Relaxed structures: Pm-3m Ni3Si(110) on Pm-3m KZnF3(110)

4 cells of Ni3Si(110) on 3 of KZnF3(110), with [001] along [1-11]; the film is strained by +1.0% and +1.0% in the plane and −0.5% along its normal. The learned potential PET-MAD placed the film on the substrate, for up to three pairs of terminations. DFT then relaxed up to 6 Å on each side of the interface, with the rest of the substrate held and the rest of the film rigid, and the same atoms of each slab alone.

The interface (63 F, 21 K, 60 Ni, 20 Si and 21 Zn atoms), relaxed in r2SCAN+rVV10:
185
Lattice="4.0344 5.7055 0 -8.0688 5.7055 0 0 0 44.8" pbc="T T F"
F -6.051 4.292 6.506
F -2.017 4.292 6.506
F 2.018 4.292 6.506
K -4.035 5.515 7.583
K -0.001 5.515 7.583
K -4.035 11.221 7.583
F -0.003 2.564 7.664
Zn -2.019 2.871 7.722
Zn 2.015 2.871 7.722
F -4.037 8.27 7.664
F -0.003 8.27 7.664
Zn -2.019 8.576 7.722
F -6.052 6.984 8.916
F -2.017 6.984 8.916
F 2.017 6.984 8.916
F -2.02 4.135 9.265
F 2.014 4.135 9.265
F -2.02 9.84 9.265
F 0 0.022 10.512
K 0 2.811 10.538
Zn -6.052 5.703 10.507
F -4.034 5.727 10.512
Zn -2.018 5.703 10.507
F 0 5.727 10.512
Zn 2.017 5.703 10.507
K -4.035 8.517 10.538
K 0 8.517 10.538
F -2.017 1.426 11.943
F -6.052 4.279 11.943
F -2.017 4.279 11.943
F 2.017 4.279 11.943
F -6.052 7.132 11.943
F -2.017 7.132 11.943
K 0 0 13.369
F -4.034 2.853 13.369
Zn -2.017 2.853 13.369
F 0 2.853 13.369
Zn 2.017 2.853 13.369
K -4.034 5.705 13.369
K 0 5.706 13.369
F -4.034 8.558 13.369
Zn -2.017 8.558 13.369
F -2.017 1.426 14.796
F -6.052 4.279 14.796
F -2.017 4.279 14.796
F 2.017 4.279 14.796
F -6.052 7.132 14.796
F -2.017 7.132 14.796
F 0 0 16.222
K -4.034 2.853 16.222
K 0 2.853 16.222
Zn -6.052 5.705 16.222
F -4.034 5.705 16.222
Zn -2.017 5.706 16.222
F 0 5.706 16.222
Zn 2.017 5.706 16.222
K -4.034 8.558 16.222
F -2.017 1.426 17.648
F -6.052 4.279 17.648
F -2.017 4.279 17.648
F 2.017 4.279 17.648
F -6.052 7.132 17.648
F -2.017 7.132 17.648
K 0 0 19.075
F -4.034 2.853 19.075
Zn -2.017 2.853 19.075
F 0 2.853 19.075
Zn 2.017 2.853 19.075
K -4.034 5.705 19.075
K 0 5.706 19.075
F -4.034 8.558 19.075
Zn -2.017 8.558 19.075
F -2.017 1.426 20.501
F -6.052 4.279 20.501
F -2.017 4.279 20.501
F 2.017 4.279 20.501
F -6.052 7.132 20.501
F -2.017 7.132 20.501
K 0.041 2.821 21.794
F -4.064 5.651 21.949
Zn -2.027 5.713 21.899
Zn 2.024 5.688 21.927
F 0.03 5.775 21.864
K -4.01 8.546 21.922
K -0.08 8.568 21.913
Zn -6.041 5.695 22.023
F -4.007 11.328 21.965
F -1.8 4.154 23.162
F 1.92 4.179 23.277
F -2.095 7.124 23.256
F -6.073 7.287 23.277
F -1.874 1.344 23.436
F -5.962 4.423 23.706
K -0.217 5.844 24.516
F 0.114 8.397 24.543
Zn -2.013 2.911 24.667
K 3.937 5.577 24.738
K -3.887 6.225 24.788
Zn 1.813 2.889 24.866
F -0.207 2.566 25.375
F -4.382 8.815 25.544
Zn -1.439 9.145 25.552
F 1.577 4.696 25.738
F -2.145 4.522 25.777
F -6.171 6.794 25.766
Ni -0.432 2.307 27.523
Ni -4.435 9.22 27.532
Ni -2.435 3.765 27.555
Ni -4.73 4.766 27.581
Ni 1.579 5.092 27.591
Ni -6.39 6.577 27.628
Ni -2.21 8.202 27.59
Ni -0.413 6.504 27.661
Ni -2.59 5.925 28.646
Si 1.639 7.268 28.606
Si -0.42 4.39 28.704
Ni 3.608 5.815 28.718
Si -4.44 7.225 28.709
Ni 1.56 2.99 28.81
Si -2.57 10.152 28.763
Ni -0.26 8.558 28.874
Ni -0.469 2.243 29.9
Ni -2.374 3.798 29.924
Ni -4.492 5.086 29.946
Ni 1.574 5.164 29.922
Ni -4.484 9.384 29.908
Ni -0.539 6.44 29.989
Ni -6.492 6.544 29.951
Ni -2.445 7.994 29.96
Si -2.49 5.839 31.148
Si 3.582 5.832 31.137
Ni -4.471 7.249 31.134
Ni 1.516 7.302 31.079
Si 1.571 2.981 31.165
Ni -0.389 4.358 31.18
Si -0.454 8.686 31.175
Ni -2.48 10.117 31.164
Ni -0.465 2.226 32.344
Ni -4.498 9.393 32.346
Ni -2.462 3.699 32.352
Ni -4.485 5.116 32.37
Ni 1.597 5.148 32.352
Ni -0.445 6.535 32.372
Ni -6.499 6.555 32.364
Ni -2.464 7.97 32.376
Ni 1.57 2.977 33.571
Si -0.447 4.404 33.571
Ni -2.464 5.83 33.571
Ni 3.587 5.83 33.571
Si -4.482 7.256 33.571
Si 1.57 7.256 33.571
Ni -0.447 8.683 33.571
Si -2.464 10.109 33.571
Ni -0.442 2.26 34.786
Ni -2.469 3.693 34.784
Ni -4.477 5.113 34.786
Ni 1.575 5.113 34.786
Ni -6.503 6.546 34.784
Ni -0.452 6.546 34.784
Ni -2.459 7.966 34.786
Ni -4.486 9.399 34.784
Ni -0.448 4.404 35.94
Ni -4.482 7.257 35.94
Ni 1.57 7.257 35.94
Ni -2.465 10.11 35.94
Si 1.572 2.978 35.995
Si -2.462 5.831 35.995
Si 3.589 5.831 35.995
Si -0.445 8.683 35.995
Ni -0.461 2.273 37.254
Ni -2.455 3.684 37.252
Ni -4.495 5.126 37.254
Ni 1.556 5.126 37.254
Ni -6.49 6.537 37.252
Ni -0.438 6.537 37.252
Ni -2.478 7.979 37.254
Ni -4.472 9.389 37.252
Si -0.449 4.405 38.24
Si -4.484 7.258 38.24
Si 1.568 7.258 38.24
Si -2.466 10.111 38.24
Ni 1.568 2.979 38.323
Ni -2.467 5.831 38.323
Ni 3.585 5.831 38.323
Ni -0.45 8.684 38.323

The strained slab of Pm-3m Ni3Si(110) alone (60 Ni and 20 Si atoms), relaxed in r2SCAN+rVV10:
80
Lattice="4.0344 5.7055 0 -8.0688 5.7055 0 0 0 24" pbc="T T F"
Ni -0.446 2.271 6.641
Ni -2.422 3.668 6.641
Ni -4.481 5.123 6.641
Ni 1.571 5.123 6.641
Ni -6.456 6.52 6.641
Ni -0.405 6.52 6.641
Ni -2.464 7.976 6.641
Ni -4.439 9.373 6.641
Si -0.425 4.395 7.688
Si -4.46 7.248 7.688
Si 1.592 7.248 7.688
Si -2.442 10.101 7.688
Ni 1.591 2.969 7.765
Ni -2.443 5.821 7.765
Ni 3.609 5.821 7.765
Ni -0.426 8.674 7.765
Ni -0.422 2.252 8.982
Ni -2.446 3.684 8.981
Ni -4.456 5.105 8.982
Ni 1.596 5.105 8.982
Ni -6.481 6.537 8.981
Ni -0.429 6.537 8.981
Ni -2.439 7.958 8.982
Ni -4.463 9.389 8.981
Si 1.592 2.968 10.177
Ni -0.425 4.395 10.158
Si -2.442 5.821 10.177
Si 3.609 5.821 10.177
Ni -4.46 7.247 10.158
Ni 1.592 7.247 10.158
Si -0.425 8.674 10.177
Ni -2.443 10.1 10.158
Ni -0.425 2.254 11.388
Ni -2.444 3.683 11.387
Ni -4.459 5.107 11.388
Ni 1.593 5.107 11.388
Ni -6.479 6.535 11.387
Ni -0.427 6.535 11.387
Ni -2.442 7.96 11.388
Ni -4.462 9.388 11.387
Ni 1.592 2.968 12.594
Si -0.425 4.394 12.594
Ni -2.443 5.821 12.594
Ni 3.609 5.821 12.594
Si -4.46 7.247 12.594
Si 1.592 7.247 12.594
Ni -0.425 8.673 12.594
Si -2.443 10.1 12.594
Ni -0.42 2.251 13.81
Ni -2.447 3.684 13.807
Ni -4.455 5.104 13.81
Ni 1.597 5.104 13.81
Ni -6.481 6.537 13.807
Ni -0.43 6.537 13.807
Ni -2.438 7.956 13.81
Ni -4.464 9.389 13.807
Si 1.594 2.969 15.018
Ni -0.426 4.395 14.964
Si -2.44 5.821 15.018
Si 3.611 5.821 15.018
Ni -4.46 7.248 14.964
Ni 1.591 7.248 14.964
Si -0.423 8.674 15.018
Ni -2.443 10.1 14.964
Ni -0.439 2.264 16.278
Ni -2.433 3.675 16.276
Ni -4.474 5.117 16.278
Ni 1.578 5.117 16.278
Ni -6.468 6.527 16.276
Ni -0.416 6.527 16.276
Ni -2.457 7.97 16.278
Ni -4.451 9.38 16.276
Ni 1.589 2.969 17.347
Si -0.427 4.396 17.264
Ni -2.445 5.822 17.347
Ni 3.607 5.822 17.347
Si -4.462 7.249 17.264
Si 1.59 7.249 17.264
Ni -0.428 8.675 17.347
Si -2.445 10.102 17.264

The interface (63 F, 21 K, 60 Ni, 20 Si and 21 Zn atoms), relaxed in r2SCAN+rVV10:
185
Lattice="4.0344 5.7055 0 -8.0688 5.7055 0 0 0 44.8" pbc="T T F"
F -6.051 4.292 6.523
F -2.017 4.292 6.523
F 2.018 4.292 6.523
K -4.035 5.515 7.6
K -0.001 5.515 7.6
K -4.035 11.221 7.6
F -0.003 2.564 7.682
Zn -2.019 2.871 7.74
Zn 2.015 2.871 7.74
F -4.037 8.27 7.682
F -0.003 8.27 7.682
Zn -2.019 8.576 7.74
F -6.052 6.984 8.934
F -2.017 6.984 8.934
F 2.017 6.984 8.934
F -2.02 4.135 9.282
F 2.014 4.135 9.282
F -2.02 9.84 9.282
F 0 0.022 10.529
Zn -6.052 5.703 10.525
F -4.034 5.727 10.529
Zn -2.018 5.703 10.525
F 0 5.727 10.529
Zn 2.017 5.703 10.525
K 0 2.811 10.556
K -4.035 8.517 10.556
K 0 8.517 10.556
F -2.017 1.426 11.96
F -6.052 4.279 11.96
F -2.017 4.279 11.96
F 2.017 4.279 11.96
F -6.052 7.132 11.96
F -2.017 7.132 11.96
K 0 0 13.386
F -4.034 2.853 13.386
Zn -2.017 2.853 13.386
F 0 2.853 13.386
Zn 2.017 2.853 13.386
K -4.034 5.705 13.386
K 0 5.706 13.386
F -4.034 8.558 13.386
Zn -2.017 8.558 13.386
F -2.017 1.426 14.813
F -6.052 4.279 14.813
F -2.017 4.279 14.813
F 2.017 4.279 14.813
F -6.052 7.132 14.813
F -2.017 7.132 14.813
F 0 0 16.239
K -4.034 2.853 16.239
K 0 2.853 16.239
Zn -6.052 5.705 16.239
F -4.034 5.705 16.239
Zn -2.017 5.706 16.239
F 0 5.706 16.239
Zn 2.017 5.706 16.239
K -4.034 8.558 16.239
F -2.017 1.426 17.666
F -6.052 4.279 17.666
F -2.017 4.279 17.666
F 2.017 4.279 17.666
F -6.052 7.132 17.666
F -2.017 7.132 17.666
K 0 0 19.092
F -4.034 2.853 19.092
Zn -2.017 2.853 19.092
F 0 2.853 19.092
Zn 2.017 2.853 19.092
K -4.034 5.705 19.092
K 0 5.706 19.092
F -4.034 8.558 19.092
Zn -2.017 8.558 19.092
F -2.017 1.426 20.518
F -6.052 4.279 20.518
F -2.017 4.279 20.518
F 2.017 4.279 20.518
F -6.052 7.132 20.518
F -2.017 7.132 20.518
F 0.019 5.609 21.888
Zn -6.048 5.726 21.894
Zn -2.008 5.726 21.918
F -4.049 5.824 21.867
K -4.046 8.565 21.944
F -4.04 11.384 21.931
K -3.873 2.81 22.023
Zn 2.002 5.653 21.962
K -0.161 2.874 22.071
F -1.985 9.938 23.236
F -2.093 4.369 23.28
F 1.933 6.924 23.413
F -6.014 7.144 23.448
F -1.831 7.144 23.44
F 1.996 4.094 23.649
K 0.055 0.416 24.486
K -4.104 5.607 24.452
K -0.072 5.494 24.622
Zn -1.925 8.62 24.729
F -3.854 8.226 24.821
F 0.069 8.504 24.976
Zn -5.817 8.46 25.128
F -0.63 2.943 25.264
F -6.108 4.508 25.886
Zn -2.312 2.556 26.126
F 3.091 4.685 26.1
F -2.334 5.178 26.09
Si 1.547 2.212 27.544
Ni -2.465 9.155 27.47
Ni -0.391 3.487 27.612
Si 3.28 5.013 27.726
Si -2.698 5.17 27.722
Ni 1.301 6.462 27.739
Ni -4.692 6.509 27.845
Si -0.605 7.779 27.792
Ni -2.582 3.003 28.596
Ni -0.588 1.377 28.692
Ni -6.773 5.603 28.704
Ni -4.632 4.274 28.772
Ni 1.448 4.316 28.825
Ni -0.67 5.631 28.761
Ni -2.589 7.186 28.811
Ni -4.518 8.712 28.776
Ni -6.565 7.791 29.912
Si -0.571 3.52 29.964
Si -2.57 9.289 30.021
Ni -2.637 5.006 30.058
Ni 3.419 5.019 30.126
Si -4.616 6.402 30.087
Si 1.467 6.43 30.055
Ni -0.518 7.814 30.058
Ni -0.523 1.469 31.208
Ni -2.55 2.849 31.177
Ni -4.61 4.247 31.247
Ni 1.41 4.207 31.247
Ni -6.607 5.699 31.216
Ni -0.57 5.666 31.218
Ni -2.571 7.132 31.246
Ni -4.607 8.53 31.232
Si 1.452 2.122 32.427
Ni 1.457 6.406 32.417
Ni -2.595 9.264 32.44
Ni -0.586 3.558 32.462
Si -2.584 4.978 32.455
Si 3.463 4.98 32.465
Ni -4.602 6.404 32.458
Si -0.562 7.828 32.47
Ni -0.569 1.413 33.658
Ni -2.586 2.84 33.658
Ni -4.603 4.266 33.658
Ni 1.448 4.266 33.658
Ni -6.62 5.692 33.658
Ni -0.569 5.692 33.658
Ni -2.586 7.119 33.658
Ni -4.603 8.545 33.658
Ni 1.449 2.127 34.871
Si -0.567 3.554 34.869
Ni -2.586 4.979 34.871
Ni 3.466 4.98 34.871
Si -4.601 6.407 34.869
Si 1.45 6.407 34.869
Ni -0.569 7.832 34.871
Si -2.584 9.26 34.869
Ni -0.571 1.416 36.051
Ni -2.587 2.841 36.053
Ni -4.606 4.269 36.051
Ni 1.446 4.269 36.051
Ni -6.621 5.694 36.053
Ni -0.569 5.694 36.053
Ni -2.588 7.121 36.051
Ni -4.604 8.546 36.053
Ni -0.569 3.554 37.263
Ni -4.603 6.407 37.263
Ni 1.449 6.407 37.263
Ni -2.586 9.26 37.263
Si 1.453 2.128 37.355
Si -2.582 4.981 37.355
Si 3.47 4.981 37.355
Si -0.564 7.834 37.355
Ni -0.537 1.393 38.392
Ni -2.613 2.861 38.396
Ni -4.571 4.246 38.392
Ni 1.48 4.246 38.392
Ni -6.647 5.714 38.396
Ni -0.595 5.714 38.396
Ni -2.554 7.098 38.392
Ni -4.63 8.566 38.396

The strained slab of Pm-3m Ni3Si(110) alone (60 Ni and 20 Si atoms), relaxed in r2SCAN+rVV10:
80
Lattice="4.0344 5.7055 0 -8.0688 5.7055 0 0 0 24" pbc="T T F"
Ni -0.375 3.486 6.63
Ni -4.409 6.338 6.63
Ni 1.642 6.338 6.63
Ni -2.392 9.191 6.63
Si -2.392 4.912 6.738
Si -6.426 7.765 6.738
Si -0.375 7.765 6.738
Si -4.409 10.618 6.738
Ni -0.365 1.339 7.706
Ni -2.402 2.78 7.705
Ni -4.399 4.192 7.706
Ni 1.652 4.192 7.706
Ni -6.437 5.633 7.705
Ni -0.385 5.633 7.705
Ni -2.382 7.045 7.706
Ni -4.42 8.486 7.705
Si -0.374 3.486 8.97
Ni -2.392 4.912 9.028
Si -4.408 6.339 8.97
Si 1.643 6.339 8.97
Ni -6.426 7.765 9.028
Ni -0.375 7.765 9.028
Si -2.391 9.191 8.97
Ni -4.409 10.617 9.028
Ni -0.379 1.349 10.18
Ni -2.386 2.769 10.179
Ni -4.414 4.202 10.18
Ni 1.638 4.202 10.18
Ni -6.421 5.621 10.179
Ni -0.369 5.621 10.179
Ni -2.397 7.055 10.18
Ni -4.404 8.474 10.179
Ni -0.375 3.485 11.392
Si -2.391 4.912 11.424
Ni -4.409 6.338 11.392
Ni 1.642 6.338 11.392
Si -6.426 7.765 11.424
Si -0.374 7.765 11.424
Ni -2.392 9.191 11.392
Si -4.408 10.618 11.424
Ni -0.375 1.346 12.61
Ni -2.392 2.772 12.61
Ni -4.409 4.199 12.61
Ni 1.642 4.199 12.61
Ni -6.426 5.625 12.61
Ni -0.375 5.625 12.61
Ni -2.392 7.051 12.61
Ni -4.409 8.478 12.61
Si -0.373 3.487 13.82
Ni -2.392 4.912 13.822
Si -4.407 6.339 13.82
Si 1.644 6.339 13.82
Ni -6.426 7.765 13.822
Ni -0.375 7.765 13.822
Si -2.39 9.192 13.82
Ni -4.409 10.617 13.822
Ni -0.377 1.348 15.003
Ni -2.393 2.773 15.005
Ni -4.412 4.201 15.003
Ni 1.64 4.201 15.003
Ni -6.427 5.626 15.005
Ni -0.375 5.626 15.005
Ni -2.395 7.054 15.003
Ni -4.41 8.479 15.005
Ni -0.375 3.487 16.214
Ni -4.409 6.339 16.214
Ni 1.643 6.339 16.214
Ni -2.392 9.192 16.214
Si -2.388 4.913 16.306
Si -6.422 7.766 16.306
Si -0.371 7.766 16.306
Si -4.405 10.619 16.306
Ni -0.343 1.325 17.343
Ni -2.419 2.793 17.347
Ni -4.377 4.178 17.343
Ni 1.674 4.178 17.343
Ni -6.453 5.646 17.347
Ni -0.402 5.646 17.347
Ni -2.36 7.031 17.343
Ni -4.436 8.499 17.347

The interface (63 F, 21 K, 60 Ni, 20 Si and 21 Zn atoms), relaxed in r2SCAN+rVV10:
185
Lattice="4.0344 5.7055 0 -8.0688 5.7055 0 0 0 46.08" pbc="T T F"
F -6.051 4.292 6.79
F -2.017 4.292 6.79
F 2.018 4.292 6.79
F -0.003 2.564 7.949
K -4.035 5.515 7.867
K -0.001 5.515 7.867
F -4.037 8.27 7.949
F -0.003 8.27 7.949
K -4.035 11.221 7.867
Zn -2.019 2.871 8.007
Zn 2.015 2.871 8.007
Zn -2.019 8.576 8.007
F -6.052 6.984 9.201
F -2.017 6.984 9.201
F 2.017 6.984 9.201
F -2.02 4.135 9.549
F 2.014 4.135 9.549
F -2.02 9.84 9.549
F 0 0.022 10.796
K 0 2.811 10.823
Zn -6.052 5.703 10.792
F -4.034 5.727 10.796
Zn -2.018 5.703 10.792
F 0 5.727 10.796
Zn 2.017 5.703 10.792
K -4.035 8.517 10.823
K 0 8.517 10.823
F -2.017 1.426 12.227
F -6.052 4.279 12.227
F -2.017 4.279 12.227
F 2.017 4.279 12.227
F -6.052 7.132 12.227
F -2.017 7.132 12.227
K 0 0 13.654
F -4.034 2.853 13.654
Zn -2.017 2.853 13.654
F 0 2.853 13.654
Zn 2.017 2.853 13.654
K -4.034 5.705 13.654
K 0 5.706 13.654
F -4.034 8.558 13.654
Zn -2.017 8.558 13.654
F -2.017 1.426 15.08
F -6.052 4.279 15.08
F -2.017 4.279 15.08
F 2.017 4.279 15.08
F -6.052 7.132 15.08
F -2.017 7.132 15.08
F 0 0 16.506
K -4.034 2.853 16.506
K 0 2.853 16.506
Zn -6.052 5.705 16.506
F -4.034 5.705 16.506
Zn -2.017 5.706 16.506
F 0 5.706 16.506
Zn 2.017 5.706 16.506
K -4.034 8.558 16.506
F -2.017 1.426 17.933
F -6.052 4.279 17.933
F -2.017 4.279 17.933
F 2.017 4.279 17.933
F -6.052 7.132 17.933
F -2.017 7.132 17.933
K 0 0 19.359
F -4.034 2.853 19.359
Zn -2.017 2.853 19.359
F 0 2.853 19.359
Zn 2.017 2.853 19.359
K -4.034 5.705 19.359
K 0 5.706 19.359
F -4.034 8.558 19.359
Zn -2.017 8.558 19.359
F -2.017 1.426 20.785
F -6.052 4.279 20.785
F -2.017 4.279 20.785
F 2.017 4.279 20.785
F -6.052 7.132 20.785
F -2.017 7.132 20.785
K -4.03 8.506 22.145
F 0.013 0.112 22.229
K -0.008 2.848 22.176
F -4.038 5.689 22.208
Zn -2.029 5.699 22.215
F -0.013 5.705 22.201
Zn 2.032 5.684 22.207
K -0.021 8.548 22.19
Zn -6.057 5.701 22.252
F -2.159 9.81 23.438
F 2.143 4.118 23.467
F -2.018 4.177 23.558
F 1.932 7.008 23.719
F -5.872 7.039 23.817
F -2.083 7.113 23.752
F 0.021 2.642 24.886
K -0.158 5.712 24.905
Zn 1.979 2.871 25.05
K -3.774 5.661 25.035
F -0.054 8.489 24.959
Zn -2.048 2.747 25.086
Zn -1.988 8.728 25.12
K 3.904 5.719 25.161
F -4.011 8.453 25.462
F -5.937 4.853 25.855
F 1.777 4.524 26.019
F -1.893 4.293 26.287
Ni -3.622 8.283 27.503
Ni -1.647 2.658 27.563
Ni 0.932 5.165 27.671
Ni -5.567 5.366 27.678
Ni -1.712 4.894 28.63
Ni 0.245 7.641 28.575
Ni -5.827 7.719 28.616
Si -3.772 6.305 28.692
Si 2.385 6.392 28.723
Si -1.767 9.052 28.677
Ni -3.763 10.569 28.702
Si 0.238 3.374 28.775
Ni -3.851 4.176 29.648
Ni 0.238 1.33 29.79
Ni 2.253 4.166 29.774
Ni -1.776 7.01 29.757
Ni -3.805 8.415 29.826
Ni -1.839 2.773 29.907
Ni -5.83 5.638 29.923
Ni 0.242 5.589 29.862
Si -1.76 4.876 31.03
Si 0.237 7.71 31.024
Ni -1.756 9.134 31.041
Ni 0.263 3.425 31.092
Ni -3.753 6.263 31.058
Ni 2.278 6.285 31.067
Si -5.787 7.737 31.058
Si -3.787 10.558 31.064
Ni -3.749 4.116 32.211
Ni -3.786 8.429 32.243
Ni 0.277 1.27 32.262
Ni -1.749 2.705 32.286
Ni 2.274 4.15 32.27
Ni -5.774 5.557 32.288
Ni 0.246 5.582 32.26
Ni -1.76 7.005 32.263
Si 0.256 3.431 33.48
Ni -1.761 4.857 33.48
Si -3.778 6.284 33.48
Si 2.274 6.284 33.48
Ni -5.795 7.71 33.48
Ni 0.257 7.71 33.48
Si -1.761 9.136 33.48
Ni -3.778 10.563 33.48
Ni 0.279 1.275 34.721
Ni -1.743 2.705 34.657
Ni -3.755 4.128 34.721
Ni 2.296 4.128 34.721
Ni -5.777 5.558 34.657
Ni 0.274 5.558 34.657
Ni -1.738 6.981 34.721
Ni -3.76 8.41 34.657
Ni 0.265 3.425 35.88
Si -1.77 4.867 35.906
Ni -3.769 6.277 35.88
Ni 2.283 6.277 35.88
Si -5.804 7.719 35.906
Si 0.247 7.719 35.906
Ni -1.752 9.13 35.88
Si -3.787 10.572 35.906
Ni -1.826 2.764 37.031
Ni -5.861 5.617 37.031
Ni 0.191 5.617 37.031
Ni -3.843 8.47 37.031
Ni 0.206 1.327 37.226
Ni -3.829 4.18 37.226
Ni 2.223 4.18 37.226
Ni -1.811 7.033 37.226
Si 0.295 3.406 38.224
Si -3.739 6.259 38.224
Si 2.312 6.259 38.224
Si -1.722 9.112 38.224
Ni -1.73 4.838 38.309
Ni -5.764 7.691 38.309
Ni 0.287 7.691 38.309
Ni -3.747 10.543 38.309
Ni -1.406 2.467 39.289
Ni -5.44 5.32 39.289
Ni 0.612 5.32 39.289
Ni -3.423 8.173 39.289

The strained slab of Pm-3m Ni3Si(110) alone (60 Ni and 20 Si atoms), relaxed in r2SCAN+rVV10:
80
Lattice="4.0344 5.7055 0 -8.0688 5.7055 0 0 0 25.6" pbc="T T F"
Ni -1.469 2.469 7.008
Ni -5.5 5.319 7.008
Ni 0.549 5.324 7.015
Ni -3.483 8.175 7.011
Ni -1.759 4.815 7.985
Ni -5.792 7.666 7.984
Ni 0.258 7.668 7.985
Ni -3.774 10.52 7.984
Si 0.279 3.372 8.063
Si -3.756 6.226 8.065
Si 2.299 6.226 8.064
Si -1.736 9.079 8.066
Ni 0.191 1.298 9.07
Ni -3.844 4.151 9.069
Ni 2.205 4.151 9.065
Ni -1.83 7.004 9.067
Ni -1.846 2.737 9.257
Ni -5.88 5.589 9.256
Ni 0.169 5.591 9.26
Ni -3.865 8.444 9.258
Ni 0.244 3.399 10.41
Si -1.792 4.838 10.404
Ni -3.791 6.252 10.411
Ni 2.261 6.251 10.41
Si -5.826 7.691 10.404
Si 0.226 7.692 10.404
Ni -1.774 9.104 10.411
Si -3.809 10.544 10.404
Ni 0.251 1.255 11.593
Ni -1.773 2.686 11.63
Ni -3.783 4.107 11.592
Ni 2.27 4.105 11.59
Ni -5.808 5.538 11.63
Ni 0.246 5.537 11.632
Ni -1.765 6.958 11.591
Ni -3.789 8.39 11.632
Si 0.232 3.407 12.831
Ni -1.785 4.834 12.831
Si -3.802 6.26 12.831
Si 2.249 6.26 12.831
Ni -5.82 7.686 12.831
Ni 0.232 7.686 12.831
Si -1.785 9.113 12.831
Ni -3.803 10.539 12.831
Ni -1.767 2.681 14.008
Ni -5.802 5.534 14.008
Ni 0.25 5.534 14.008
Ni -3.784 8.386 14.008
Ni 0.254 1.252 14.073
Ni -3.78 4.104 14.073
Ni 2.272 4.104 14.073
Ni -1.763 6.957 14.073
Ni 0.241 3.401 15.232
Ni -3.794 6.253 15.232
Ni 2.258 6.253 15.232
Ni -1.776 9.106 15.232
Si -1.794 4.843 15.257
Si -5.829 7.696 15.257
Si 0.223 7.696 15.257
Si -3.812 10.548 15.257
Ni -1.851 2.74 16.382
Ni -5.885 5.593 16.382
Ni 0.167 5.593 16.382
Ni -3.868 8.446 16.382
Ni 0.181 1.303 16.578
Ni -3.853 4.156 16.578
Ni 2.198 4.156 16.578
Ni -1.836 7.009 16.578
Si 0.271 3.382 17.575
Si -3.764 6.235 17.575
Si 2.288 6.235 17.575
Si -1.746 9.088 17.575
Ni -1.755 4.814 17.66
Ni -5.789 7.667 17.66
Ni 0.262 7.667 17.66
Ni -3.772 10.52 17.66
Ni -1.43 2.444 18.641
Ni -5.465 5.296 18.641
Ni 0.587 5.296 18.641
Ni -3.447 8.149 18.641
